Relaxed structures from a DFT study of one N2 molecule in porous organosilicate glass (SiCOH) with two methyl groups to three Si (modelled as Si27C18O45H54)

They can include metastable forms, forms that only their symmetry keeps from distorting, and reference structures, such as a clean host or a free molecule. Many lattices were held, and may come from another functional. Learned potentials proposed many of the starting structures, and made any amorphous part.

A cell of the film with one added N2 (18 C, 54 H, 2 N, 45 O and 27 Si atoms), relaxed in r2SCAN+rVV10:
146
Lattice="13.3844 -0.1208 0.0651 -0.1024 13.5384 -0.6705 0.1121 -0.6492 11.4552" pbc="T T T"
H 0.44 6.941 0.229
C 0.864 7.949 0.167
C 7.528 11.941 0.169
O 10.358 12.126 0.195
H 11.157 5.301 0.271
H 7.531 10.859 0.334
H 2.718 0.247 0.385
O 6.122 4.78 0.36
H 0.089 8.674 0.433
Si 8.51 2.002 0.521
Si 11.825 11.508 0.505
H 1.849 12.392 0.471
H 6.607 12.347 0.601
C 2.61 13.163 0.615
H 3.585 12.671 0.679
O 12.238 1.335 0.778
O 5.08 1.603 0.889
H 1.666 8.005 0.905
Si 9.017 12.714 0.922
O 12.696 12.611 1.331
O 9.107 0.795 1.409
O 11.728 10.167 1.392
O 7.893 3.144 1.486
H 1.77 10.47 1.534
N 0.349 4.633 1.685
Si 6.721 4.255 1.779
Si 12.74 0.698 2.172
H 8.229 6.129 2.196
H 2.838 9.236 2.208
C 2.311 10.167 2.434
O 0.834 1.368 2.476
Si 4.973 1.993 2.465
N 12.965 4.26 2.514
H 11.14 7.324 2.454
H 9.652 8.28 2.477
O 9.087 12.367 2.503
O 5.524 3.522 2.624
H 3.063 10.934 2.642
Si 2.302 0.7 2.719
C 7.41 5.652 2.744
O 3.402 1.896 2.885
H 6.643 6.407 2.939
Si 11.59 9.685 2.949
C 10.613 8.128 2.979
H 7.034 0.844 3.178
O 11.696 1.113 3.329
H 5.609 -0.172 3.489
C 5.989 0.857 3.505
O 13.073 9.431 3.546
H 7.804 5.308 3.705
O 10.848 10.86 3.793
Si 1.198 9.97 3.894
H 2.161 5.451 4.012
H 10.41 7.793 4
Si 9.7 12.002 3.964
O 2.236 -0.109 4.139
H 4.765 8.352 4.154
H 5.977 1.2 4.544
H 3.576 4.539 4.548
H 4.659 10.05 4.644
Si 1.111 12.952 4.637
H 1.952 3.86 4.739
H 7.875 10.526 4.69
C 2.538 4.782 4.795
O 1.161 11.349 4.758
Si 11.788 0.708 4.915
O 1.777 8.811 4.88
O 13.097 -0.244 5.04
C 4.633 9.02 5.012
C 8.359 11.428 5.079
H 7.592 12.202 5.184
O 10.486 -0.201 5.274
H 12.281 7.558 5.506
H 12.707 2.848 5.625
H 3.409 2.466 5.73
H 5.487 8.88 5.681
Si 3.054 8.625 5.877
C 11.918 2.182 5.993
H 10.989 2.758 6.034
H 4.183 12.002 5.993
H 4.4 1.063 6.114
H 8.751 11.203 6.076
Si 2.369 5.629 6.414
O 3.086 7.088 6.37
C 12.35 7.903 6.541
H 12.96 8.81 6.546
H 5.583 12.983 6.479
C 3.807 1.87 6.553
O 1.644 0.037 6.72
O 0.788 5.81 6.753
C 4.904 12.186 6.797
H 11.343 8.158 6.886
H 5.495 11.275 6.929
H 12.189 1.893 7.013
H 4.465 2.508 7.151
O 2.866 9.58 7.17
H 11.727 12.001 7.187
H 9.745 0.77 7.412
Si 2.475 1.129 7.582
O 3.107 4.816 7.625
Si 13.073 6.595 7.609
H 11.224 10.393 7.738
O 1.413 2.236 8.131
O 11.861 5.616 8.108
C 11.512 11.393 8.073
H 8.358 1.553 8.198
H 7.46 3.93 8.243
C 9.268 0.971 8.375
O 0.823 10.719 8.354
Si 4.066 12.644 8.376
Si 2.326 10.161 8.572
H 10.661 11.839 8.597
H 8.96 0.013 8.808
O 0.423 7.374 8.844
O 3.113 0.33 8.85
O 10.739 3.348 8.951
O 3.313 11.359 9.027
Si 3.289 4.994 9.228
Si 12.975 11.31 9.182
C 7.517 4.257 9.286
Si 11.787 4.541 9.324
H 7.65 5.344 9.281
Si 10.391 1.864 9.52
Si 1.127 3.008 9.529
O 13.282 3.915 9.459
O 0.075 12.913 9.599
O 11.803 1.068 9.685
H 8.412 3.821 9.733
O 4.822 4.801 9.664
O 2.801 6.464 9.653
O 2.301 9.023 9.721
Si 1.625 7.552 9.927
O 2.429 3.842 9.984
O 5.294 -0.387 10.102
O 5.549 2.275 10.054
Si 5.997 3.845 10.227
H 7.6 11.473 10.546
O 12.641 10.478 10.556
Si 12.968 0.694 10.739
O 0.775 1.905 10.657
H 10.162 5.633 10.763
Si 5.848 0.904 10.875
C 11.213 5.344 10.88
O 7.454 0.742 11.024
O 9.739 2.013 11.013
H 11.783 6.245 11.119

A cell of the film with one added N2 (18 C, 54 H, 2 N, 45 O and 27 Si atoms), relaxed in r2SCAN+rVV10:
146
Lattice="13.3844 -0.1208 0.0651 -0.1024 13.5384 -0.6705 0.1121 -0.6492 11.4552" pbc="T T T"
C 0.936 7.899 0.184
C 7.523 11.959 0.197
O 10.349 12.163 0.194
O 6.056 4.774 0.334
H 11.373 5.256 0.324
H 0.523 6.887 0.257
H 2.714 0.24 0.372
N 4.927 8.176 0.426
H 7.537 10.877 0.364
Si 8.507 2.017 0.531
H 0.163 8.614 0.479
Si 11.81 11.53 0.511
H 1.836 12.389 0.459
H 6.602 12.356 0.636
C 2.602 13.156 0.604
H 3.574 12.658 0.668
O 12.236 1.336 0.777
O 5.07 1.624 0.864
H 1.761 7.963 0.897
Si 9.014 12.739 0.939
O 9.093 0.825 1.446
O 11.698 10.182 1.387
O 12.679 12.624 1.355
O 7.873 3.18 1.46
H 1.766 10.459 1.528
Si 6.684 4.274 1.753
H 8.153 6.188 2.119
Si 12.739 0.714 2.178
H 2.833 9.236 2.221
Si 4.97 1.995 2.446
H 11.014 7.362 2.439
C 2.295 10.163 2.437
O 0.837 1.373 2.47
H 9.563 8.37 2.526
O 9.101 12.379 2.517
O 5.51 3.528 2.616
Si 2.3 0.693 2.709
C 7.358 5.697 2.69
H 3.039 10.936 2.653
O 3.406 1.883 2.878
H 6.577 6.436 2.893
Si 11.567 9.699 2.945
C 10.536 8.178 2.991
H 7.044 0.861 3.153
O 11.702 1.153 3.335
H 5.628 -0.171 3.454
C 5.998 0.861 3.476
O 13.05 9.393 3.515
H 7.78 5.373 3.645
O 10.882 10.898 3.806
Si 1.163 9.963 3.881
H 2.005 5.371 3.99
H 10.358 7.839 4.016
Si 9.721 12.027 3.977
O 2.231 -0.123 4.125
H 4.715 8.354 4.114
H 5.979 1.2 4.516
H 3.471 4.52 4.491
H 4.632 10.042 4.638
Si 1.105 12.956 4.63
H 7.913 10.535 4.713
O 1.083 11.351 4.723
H 1.879 3.797 4.77
C 2.437 4.739 4.774
Si 11.786 0.76 4.924
O 1.74 8.823 4.887
C 4.6 9.006 4.987
O 13.111 -0.161 5.073
C 8.389 11.443 5.098
H 7.615 12.21 5.2
O 10.496 -0.167 5.281
H 12.654 2.925 5.627
H 12.237 7.598 5.554
H 5.461 8.845 5.643
H 3.429 2.444 5.739
Si 3.027 8.608 5.863
C 11.878 2.243 5.993
H 10.937 2.798 6.033
H 4.224 11.978 5.991
H 4.437 1.051 6.12
H 8.785 11.226 6.095
O 3.054 7.06 6.318
Si 2.313 5.614 6.381
H 5.622 12.957 6.484
C 3.833 1.849 6.561
C 12.324 7.936 6.59
H 12.943 8.838 6.59
O 1.695 -0.015 6.719
O 0.742 5.826 6.747
C 4.943 12.158 6.798
H 5.535 11.246 6.927
H 12.154 1.962 7.015
H 11.325 8.197 6.952
H 4.483 2.493 7.16
O 2.859 9.539 7.178
H 11.791 11.997 7.168
H 9.738 0.794 7.417
Si 2.508 1.088 7.583
O 3.058 4.793 7.583
Si 13.053 6.613 7.636
H 11.251 10.408 7.737
O 1.432 2.183 8.129
C 11.553 11.408 8.06
H 8.353 1.561 8.22
O 11.841 5.643 8.151
H 7.571 3.942 8.283
C 9.267 0.982 8.386
O 0.852 10.713 8.39
Si 4.103 12.61 8.376
Si 2.35 10.135 8.585
H 10.703 11.877 8.564
H 8.967 0.019 8.811
O 3.146 0.293 8.853
O 0.434 7.369 8.865
O 10.743 3.355 8.973
O 3.359 11.319 9.026
Si 3.292 4.97 9.178
Si 12.998 11.321 9.192
C 7.558 4.267 9.327
Si 11.81 4.534 9.338
H 7.671 5.357 9.334
O 13.307 3.902 9.388
Si 10.395 1.868 9.531
Si 1.141 2.99 9.505
O 4.836 4.767 9.573
O 2.827 6.444 9.618
O 0.097 12.927 9.602
O 11.806 1.067 9.686
O 2.329 9 9.739
H 8.433 3.846 9.824
Si 1.653 7.526 9.931
O 5.578 2.254 10.013
O 2.445 3.825 9.959
O 5.325 -0.412 10.104
Si 6 3.83 10.193
O 12.637 10.505 10.568
H 7.583 11.487 10.574
Si 12.972 0.701 10.742
O 0.77 1.923 10.662
Si 5.862 0.896 10.861
C 11.311 5.293 10.942
H 10.239 5.517 10.917
N 5.57 7.78 10.938
O 7.466 0.735 11.034
O 9.749 2.01 11.028
H 11.843 6.228 11.137

A cell of the film with one added N2 (18 C, 54 H, 2 N, 45 O and 27 Si atoms), relaxed in r2SCAN+rVV10:
146
Lattice="13.3844 -0.1208 0.0651 -0.1024 13.5384 -0.6705 0.1121 -0.6492 11.4552" pbc="T T T"
H 0.447 6.909 0.228
C 0.866 7.918 0.157
C 7.535 11.967 0.183
O 10.363 12.164 0.2
O 6.085 4.775 0.336
H 11.371 5.348 0.284
H 2.71 0.248 0.384
H 0.088 8.639 0.425
H 7.541 10.886 0.354
Si 8.503 2.025 0.532
Si 11.822 11.527 0.512
H 1.847 12.391 0.472
H 6.613 12.372 0.612
C 2.608 13.162 0.613
H 3.584 12.672 0.671
O 12.234 1.344 0.802
O 5.073 1.609 0.886
H 1.672 7.987 0.89
Si 9.023 12.744 0.935
O 12.7 12.619 1.347
O 9.104 0.829 1.432
O 11.71 10.181 1.39
O 7.877 3.175 1.482
H 1.757 10.448 1.515
Si 6.692 4.276 1.762
Si 12.747 0.706 2.192
H 8.197 6.155 2.172
H 2.831 9.222 2.192
H 11.113 7.34 2.4
C 2.299 10.15 2.416
O 0.842 1.37 2.489
Si 4.974 1.999 2.463
H 9.625 8.295 2.482
O 9.101 12.39 2.514
O 5.506 3.535 2.616
H 3.048 10.921 2.621
Si 2.308 0.694 2.723
C 7.358 5.698 2.706
N 11.091 4.266 2.788
H 6.588 6.463 2.846
O 3.41 1.886 2.895
Si 11.576 9.685 2.943
C 10.598 8.129 2.958
H 7.052 0.875 3.174
O 11.711 1.118 3.359
H 5.639 -0.159 3.476
C 6.007 0.873 3.498
N 10.304 4.043 3.54
O 13.06 9.423 3.533
H 7.714 5.384 3.691
O 10.84 10.854 3.801
Si 1.189 9.953 3.878
H 2.095 5.403 3.987
H 10.417 7.768 3.975
Si 9.703 12.007 3.974
O 2.243 -0.124 4.137
H 4.76 8.34 4.158
H 5.988 1.212 4.539
H 3.54 4.534 4.515
H 4.649 10.038 4.644
Si 1.125 12.933 4.639
H 1.936 3.821 4.743
H 7.864 10.541 4.686
O 1.161 11.329 4.746
C 2.501 4.757 4.774
Si 11.803 0.702 4.942
O 1.766 8.792 4.862
C 4.62 9.009 5.014
O 13.112 -0.249 5.062
C 8.353 11.439 5.08
H 7.591 12.218 5.185
O 10.5 -0.207 5.297
H 12.253 7.587 5.507
H 12.713 2.844 5.671
H 5.47 8.87 5.69
H 3.422 2.455 5.755
Si 3.036 8.609 5.868
C 11.933 2.165 6.035
H 4.215 11.981 6.001
H 4.424 1.056 6.126
H 11.001 2.731 6.104
H 8.739 11.208 6.078
Si 2.337 5.617 6.386
O 3.07 7.069 6.35
C 12.333 7.923 6.545
H 5.608 12.97 6.489
C 3.824 1.854 6.573
H 12.952 8.824 6.552
O 1.678 -0.002 6.725
O 0.756 5.816 6.715
C 4.934 12.167 6.806
H 11.331 8.184 6.9
H 5.533 11.26 6.936
H 12.223 1.858 7.046
H 4.478 2.491 7.176
O 2.837 9.559 7.163
H 11.75 12.027 7.192
H 9.736 0.773 7.428
Si 2.496 1.095 7.593
O 3.06 4.796 7.601
Si 13.054 6.598 7.593
H 11.244 10.418 7.736
O 1.422 2.19 8.141
O 11.84 5.619 8.088
C 11.53 11.417 8.076
H 8.347 1.546 8.218
H 7.488 3.913 8.242
C 9.261 0.97 8.393
O 0.835 10.74 8.373
Si 4.091 12.615 8.384
Si 2.327 10.148 8.573
H 10.674 11.862 8.594
H 8.961 0.01 8.827
O 0.417 7.355 8.832
O 3.133 0.296 8.862
O 10.735 3.349 8.953
O 3.343 11.322 9.025
Si 3.278 4.98 9.199
Si 12.984 11.331 9.195
C 7.52 4.245 9.284
Si 11.793 4.539 9.302
H 7.643 5.334 9.277
O 13.291 3.91 9.388
Si 10.383 1.871 9.532
Si 1.124 2.999 9.514
O 4.817 4.777 9.608
O 2.804 6.453 9.631
O 0.08 12.933 9.621
O 11.79 1.068 9.707
O 2.289 9.007 9.718
H 8.409 3.821 9.752
Si 1.62 7.531 9.914
O 5.544 2.256 10.037
O 2.424 3.835 9.973
O 5.312 -0.41 10.116
Si 5.985 3.829 10.201
O 12.64 10.497 10.565
H 7.609 11.493 10.559
O 0.752 1.933 10.671
Si 12.959 0.709 10.761
Si 5.849 0.897 10.876
C 11.273 5.341 10.877
H 10.191 5.516 10.852
O 7.456 0.751 11.036
O 9.734 2.035 11.026
H 11.766 6.305 11.029

A cell of the film with one added N2 (18 C, 54 H, 2 N, 45 O and 27 Si atoms), relaxed in r2SCAN+rVV10:
146
Lattice="13.3844 -0.1208 0.0651 -0.1024 13.5384 -0.6705 0.1121 -0.6492 11.4552" pbc="T T T"
H 0.377 7.032 0.24
C 0.85 8.016 0.163
C 7.548 11.938 0.163
O 10.376 12.146 0.172
H 11.347 5.285 0.31
H 7.557 10.856 0.325
H 2.724 0.256 0.377
O 6.112 4.777 0.399
H 0.107 8.778 0.414
H 1.844 12.4 0.449
Si 8.514 2.004 0.535
Si 11.834 11.515 0.503
H 6.626 12.338 0.598
C 2.611 13.163 0.602
H 3.582 12.663 0.66
O 12.251 1.334 0.77
O 5.074 1.606 0.896
H 1.652 8.047 0.902
Si 9.036 12.714 0.915
O 12.705 12.615 1.334
O 9.114 0.798 1.422
O 11.715 10.177 1.391
O 7.9 3.146 1.502
H 1.8 10.5 1.536
N 0.551 4.544 1.627
N 1.66 4.554 1.551
Si 6.723 4.246 1.812
Si 12.751 0.704 2.168
H 8.228 6.12 2.24
H 2.856 9.251 2.201
H 11.094 7.337 2.426
C 2.326 10.177 2.438
O 0.845 1.37 2.474
Si 4.98 1.973 2.478
H 9.62 8.314 2.493
O 9.121 12.346 2.491
Si 2.307 0.686 2.717
O 5.536 3.498 2.658
H 3.075 10.939 2.673
C 7.409 5.64 2.783
O 3.412 1.875 2.905
Si 11.591 9.681 2.944
H 6.641 6.394 2.98
C 10.59 8.14 2.973
H 7.041 0.802 3.154
O 11.709 1.125 3.326
H 5.613 -0.212 3.451
C 5.999 0.813 3.489
O 13.08 9.393 3.513
H 7.8 5.292 3.744
O 10.883 10.863 3.809
Si 1.193 9.956 3.879
H 10.404 7.793 3.993
Si 9.724 11.997 3.961
O 2.23 -0.141 4.124
H 2.158 5.519 4.051
H 4.755 8.3 4.148
H 5.998 1.131 4.537
H 3.586 4.601 4.541
H 4.696 10.004 4.623
Si 1.109 12.938 4.632
H 1.968 3.905 4.729
H 7.915 10.502 4.691
O 1.114 11.333 4.742
C 2.549 4.828 4.806
Si 11.789 0.726 4.914
O 1.783 8.806 4.868
C 4.642 8.978 5
O 13.107 -0.208 5.062
C 8.38 11.419 5.07
H 7.599 12.18 5.158
O 10.493 -0.195 5.266
H 12.308 7.514 5.484
H 12.679 2.878 5.627
H 3.399 2.448 5.684
H 5.493 8.82 5.67
Si 3.055 8.632 5.873
C 11.891 2.207 5.985
H 10.956 2.774 6.015
H 4.207 12.005 5.993
H 4.421 1.073 6.087
H 8.769 11.215 6.073
Si 2.375 5.64 6.44
O 3.062 7.114 6.419
C 3.81 1.872 6.516
C 12.354 7.875 6.515
H 12.954 8.789 6.518
H 5.611 12.982 6.478
O 1.686 -0.007 6.715
O 0.791 5.787 6.788
H 11.337 8.124 6.837
C 4.928 12.188 6.798
H 5.515 11.274 6.933
H 12.153 1.923 7.009
H 4.454 2.533 7.104
O 2.882 9.629 7.136
H 11.72 11.943 7.177
H 9.716 0.808 7.406
Si 2.496 1.118 7.555
O 3.136 4.824 7.635
Si 13.071 6.59 7.617
H 11.213 10.35 7.767
O 1.416 2.218 8.088
O 11.854 5.625 8.13
C 11.509 11.356 8.078
H 8.334 1.567 8.223
H 7.449 3.984 8.278
C 9.248 0.985 8.379
O 0.828 10.708 8.351
Si 4.084 12.654 8.371
Si 2.341 10.172 8.553
H 10.662 11.817 8.597
H 8.951 0.017 8.795
O 3.145 0.35 8.837
O 0.417 7.397 8.839
O 10.738 3.347 8.96
O 3.315 11.376 9.019
Si 3.289 4.985 9.243
Si 12.978 11.293 9.179
C 7.514 4.287 9.328
Si 11.796 4.531 9.331
H 7.645 5.375 9.347
O 13.293 3.9 9.417
Si 10.381 1.864 9.525
Si 1.13 2.985 9.487
O 0.067 12.902 9.584
O 11.786 1.052 9.681
O 4.816 4.811 9.707
O 2.768 6.439 9.68
O 2.337 9.015 9.683
H 8.412 3.842 9.758
Si 1.622 7.566 9.92
O 2.434 3.807 9.959
O 5.305 -0.381 10.106
O 5.558 2.284 10.073
Si 5.995 3.855 10.264
H 7.617 11.474 10.541
O 0.772 1.887 10.618
O 12.662 10.471 10.564
Si 12.962 0.683 10.724
Si 5.852 0.908 10.887
C 11.266 5.304 10.918
H 10.187 5.492 10.884
O 7.457 0.742 11.043
O 9.738 2.014 11.022
H 11.766 6.258 11.101

A cell of the film with one added N2 (18 C, 54 H, 2 N, 45 O and 27 Si atoms), relaxed in r2SCAN+rVV10:
146
Lattice="13.3844 -0.1208 0.0651 -0.1024 13.5384 -0.6705 0.1121 -0.6492 11.4552" pbc="T T T"
H 0.479 6.893 0.238
C 0.889 7.906 0.169
C 7.548 11.939 0.156
O 10.373 12.137 0.181
O 6.123 4.768 0.337
H 11.311 5.267 0.278
H 7.56 10.856 0.317
H 2.722 0.238 0.364
Si 8.515 2.002 0.51
H 0.109 8.619 0.45
Si 11.837 11.514 0.5
H 1.853 12.386 0.456
H 6.623 12.335 0.586
C 2.615 13.156 0.596
H 3.59 12.663 0.658
O 12.243 1.325 0.762
O 5.084 1.591 0.877
H 1.702 7.975 0.894
Si 9.032 12.718 0.911
O 12.704 12.615 1.335
O 9.114 0.8 1.404
O 11.73 10.171 1.382
O 7.898 3.147 1.472
H 1.768 10.45 1.516
Si 6.721 4.253 1.761
Si 12.753 0.704 2.16
H 8.216 6.139 2.173
H 2.842 9.229 2.205
H 11.067 7.346 2.433
C 2.305 10.157 2.422
O 0.848 1.372 2.454
Si 4.984 1.983 2.453
H 9.605 8.34 2.492
O 9.104 12.368 2.492
O 5.528 3.515 2.607
H 3.05 10.932 2.628
Si 2.311 0.694 2.7
C 7.403 5.656 2.723
O 3.417 1.882 2.878
H 6.631 6.406 2.92
Si 11.586 9.691 2.939
C 10.571 8.159 2.974
H 7.055 0.846 3.157
O 11.715 1.134 3.32
H 5.638 -0.183 3.454
C 6.01 0.847 3.484
O 13.066 9.404 3.527
H 7.801 5.315 3.683
O 10.877 10.883 3.789
Si 1.186 9.961 3.877
H 2.071 5.376 4.002
H 10.379 7.821 3.997
Si 9.719 12.015 3.955
O 2.238 -0.123 4.115
H 4.736 8.341 4.124
H 5.995 1.178 4.527
H 3.535 4.528 4.513
H 4.663 10.034 4.638
Si 1.118 12.95 4.62
H 7.909 10.525 4.689
O 1.131 11.345 4.729
H 1.943 3.798 4.772
C 2.497 4.741 4.787
Si 11.797 0.733 4.907
O 1.768 8.815 4.874
C 4.624 9 4.992
O 13.112 -0.207 5.051
C 8.384 11.433 5.074
H 7.61 12.2 5.177
O 10.497 -0.181 5.26
H 12.276 7.559 5.508
H 12.69 2.885 5.618
H 5.484 8.835 5.648
H 3.463 2.44 5.728
Si 3.046 8.609 5.864
C 11.908 2.21 5.982
H 10.972 2.774 6.026
H 4.2 11.963 5.995
H 4.46 1.046 6.133
H 8.781 11.216 6.071
O 3.07 7.067 6.337
Si 2.352 5.609 6.396
C 12.349 7.903 6.543
H 12.965 8.806 6.547
H 5.611 12.93 6.476
C 3.854 1.85 6.56
O 1.691 0.008 6.703
O 0.775 5.799 6.751
C 4.923 12.141 6.798
H 11.344 8.163 6.89
H 5.505 11.224 6.934
H 12.182 1.922 7.002
H 4.498 2.495 7.164
O 2.87 9.547 7.172
H 11.735 11.969 7.174
H 9.743 0.761 7.398
Si 2.513 1.102 7.571
O 3.102 4.8 7.603
Si 13.064 6.588 7.608
H 11.226 10.373 7.751
O 1.444 2.206 8.111
O 11.844 5.616 8.101
C 11.52 11.376 8.07
H 8.352 1.532 8.189
H 7.432 3.9 8.209
N 5.772 7.492 8.201
O 0.834 10.71 8.346
C 9.266 0.954 8.363
Si 4.087 12.612 8.374
Si 2.332 10.14 8.57
H 10.673 11.835 8.589
H 8.966 -0.006 8.793
O 3.14 0.302 8.844
O 0.415 7.355 8.849
O 10.733 3.336 8.932
N 5.461 8.299 8.901
O 3.326 11.332 9.025
C 7.505 4.235 9.249
Si 3.287 4.981 9.205
H 7.635 5.323 9.232
Si 12.988 11.305 9.174
Si 11.79 4.521 9.3
O 13.287 3.89 9.383
Si 10.388 1.853 9.505
Si 1.132 2.991 9.494
O 4.817 4.782 9.646
O 2.811 6.458 9.624
O 0.085 12.912 9.578
O 11.799 1.055 9.67
H 8.406 3.805 9.689
O 2.29 9.008 9.726
Si 1.625 7.532 9.922
O 5.546 2.255 10.04
O 2.42 3.839 9.967
O 5.314 -0.414 10.098
Si 5.995 3.825 10.206
H 7.623 11.474 10.533
O 0.768 1.907 10.636
O 12.661 10.483 10.556
Si 12.968 0.688 10.722
H 10.194 5.522 10.841
Si 5.854 0.887 10.865
C 11.266 5.297 10.887
O 7.461 0.737 11.016
O 9.742 2.01 10.999
H 11.796 6.232 11.083

A cell of the film with one added N2 (18 C, 54 H, 2 N, 45 O and 27 Si atoms), relaxed in r2SCAN+rVV10:
146
Lattice="13.3844 -0.1208 0.0651 -0.1024 13.5384 -0.6705 0.1121 -0.6492 11.4552" pbc="T T T"
C 0.911 7.909 0.207
C 7.514 11.982 0.211
O 10.344 12.179 0.222
H 11.316 5.266 0.319
H 0.502 6.895 0.268
H 2.728 0.257 0.392
O 6.047 4.82 0.36
H 7.519 10.901 0.387
Si 8.501 2.036 0.517
H 0.131 8.619 0.498
Si 11.809 11.552 0.526
H 1.855 12.407 0.483
H 6.594 12.391 0.642
C 2.619 13.177 0.625
H 3.592 12.682 0.69
O 12.241 1.362 0.79
O 5.115 1.597 0.925
H 1.727 7.972 0.929
Si 9.004 12.764 0.952
O 9.082 0.846 1.438
O 7.866 3.2 1.444
O 11.709 10.205 1.404
O 12.686 12.647 1.359
H 1.749 10.471 1.542
Si 6.689 4.298 1.764
H 8.159 6.212 2.118
Si 12.749 0.737 2.187
H 2.828 9.258 2.236
C 2.288 10.185 2.449
O 0.849 1.393 2.478
Si 4.99 2.013 2.493
H 11.047 7.383 2.47
H 9.584 8.376 2.53
O 9.081 12.423 2.535
O 5.518 3.553 2.632
Si 2.312 0.716 2.727
C 7.394 5.7 2.71
H 3.03 10.963 2.651
O 3.419 1.905 2.902
H 6.621 6.429 2.973
C 10.553 8.198 3.008
Si 11.567 9.73 2.963
H 7.061 0.9 3.226
O 11.715 1.173 3.347
H 5.648 -0.122 3.562
C 6.017 0.91 3.556
H 7.864 5.351 3.634
O 13.047 9.444 3.552
O 10.861 10.926 3.809
Si 1.169 9.992 3.905
H 1.985 5.361 4.013
H 10.366 7.866 4.033
Si 9.709 12.062 3.99
O 2.238 -0.097 4.143
H 4.748 8.382 4.169
H 3.46 4.524 4.512
H 6.005 1.277 4.588
Si 1.114 12.98 4.647
H 4.621 10.079 4.659
H 7.898 10.579 4.737
H 1.875 3.796 4.815
C 2.427 4.741 4.801
O 1.121 11.375 4.759
Si 11.799 0.773 4.934
O 1.745 8.842 4.901
C 4.604 9.049 5.027
O 13.111 -0.171 5.072
C 8.382 11.484 5.119
H 7.613 12.255 5.231
O 10.498 -0.138 5.292
H 12.695 2.927 5.639
H 12.218 7.636 5.582
H 5.457 8.915 5.699
H 3.461 2.496 5.787
Si 3.027 8.629 5.884
C 11.916 2.25 6.009
H 4.205 12.004 6.018
H 10.98 2.813 6.059
N 5.986 4.961 6.134
H 8.786 11.263 6.113
H 4.441 1.078 6.15
N 6.163 6.042 6.325
O 3.064 7.074 6.316
Si 2.308 5.636 6.398
H 5.603 12.983 6.509
C 3.847 1.879 6.601
C 12.319 7.971 6.618
H 12.947 8.867 6.614
O 1.683 0.037 6.731
O 0.738 5.863 6.759
C 4.924 12.184 6.824
H 12.197 1.963 7.027
H 11.326 8.241 6.991
H 5.516 11.273 6.954
H 4.505 2.5 7.215
O 2.841 9.54 7.21
H 11.767 12.057 7.195
H 9.766 0.79 7.415
Si 2.505 1.126 7.605
O 3.05 4.828 7.611
Si 13.046 6.639 7.653
H 11.238 10.455 7.737
O 1.436 2.229 8.147
C 11.535 11.451 8.078
H 8.369 1.552 8.204
O 11.833 5.661 8.152
H 7.549 3.835 8.319
C 9.286 0.98 8.379
O 0.828 10.736 8.39
Si 4.08 12.635 8.401
Si 2.323 10.156 8.605
H 10.683 11.907 8.592
H 8.99 0.018 8.807
O 3.126 0.318 8.876
O 0.421 7.381 8.892
O 10.741 3.368 8.963
O 3.33 11.343 9.041
Si 3.285 5.009 9.205
Si 12.984 11.35 9.203
C 7.538 4.225 9.341
Si 11.795 4.553 9.34
H 7.657 5.312 9.279
O 13.297 3.931 9.409
Si 10.4 1.881 9.526
Si 1.136 3.026 9.526
O 4.83 4.794 9.589
O 2.827 6.487 9.642
O 0.099 12.949 9.617
O 11.815 1.091 9.694
O 2.289 9.036 9.773
H 8.409 3.83 9.867
O 2.431 3.871 9.989
Si 1.638 7.551 9.959
O 5.298 -0.394 10.136
O 5.519 2.275 10.083
Si 5.975 3.845 10.227
O 12.623 10.528 10.575
H 7.583 11.502 10.586
O 0.772 1.951 10.676
Si 12.977 0.726 10.755
Si 5.85 0.906 10.896
C 11.277 5.31 10.939
H 10.207 5.546 10.896
O 7.462 0.763 11.009
O 9.749 2.025 11.02
H 11.816 6.237 11.149
